Relaxed crystal structures

Ta4SiB (P4/mcc), relaxed in r2SCAN:
{"group": "P4/mcc", "cell": {"a": 5.97, "c": 4.972}, "sites": [["Ta", "8m", 0.1802, 0.3517, 0], ["Si", "2a", 0, 0, 0.25], ["B", "2c", 0.5, 0.5, 0.25]]}

TaB2 (R-3m), relaxed in r2SCAN:
{"group": "R-3m", "cell": {"a": 3.076, "c": 41.455}, "sites": [["Ta", "6c", 0, 0, 0.0397], ["Ta", "6c", 0, 0, 0.1192], ["B", "6c", 0, 0, 0.1738], ["B", "6c", 0, 0, 0.2533], ["B", "6c", 0, 0, 0.333], ["B", "6c", 0, 0, 0.4138]]}

TaB4 (Cmcm), relaxed in r2SCAN:
{"group": "Cmcm", "cell": {"a": 5.276, "b": 3.061, "c": 10.186}, "sites": [["Ta", "4c", 0, 0.4092, 0.75], ["B", "16h", 0.8298, 0.8948, 0.5845]]}

Ta2B9 (P-62m), relaxed in r2SCAN:
{"group": "P-62m", "cell": {"a": 5.289, "c": 3.727}, "sites": [["Ta", "2c", "1/3", "2/3", 0], ["B", "3f", 0.1868, 0, 0], ["B", "3g", 0.3356, 0, 0.5], ["B", "3g", 0.665, 0, 0.5]]}

Ta2B9 (P31m), relaxed in r2SCAN:
{"group": "P31m", "cell": {"a": 5.231, "c": 3.903}, "sites": [["Ta", "2b", "1/3", "2/3", 0], ["B", "3c", 0.1871, 0, 0.1962], ["B", "3c", 0.3484, 0, 0.5684], ["B", "3c", 0.6788, 0, 0.5156]]}
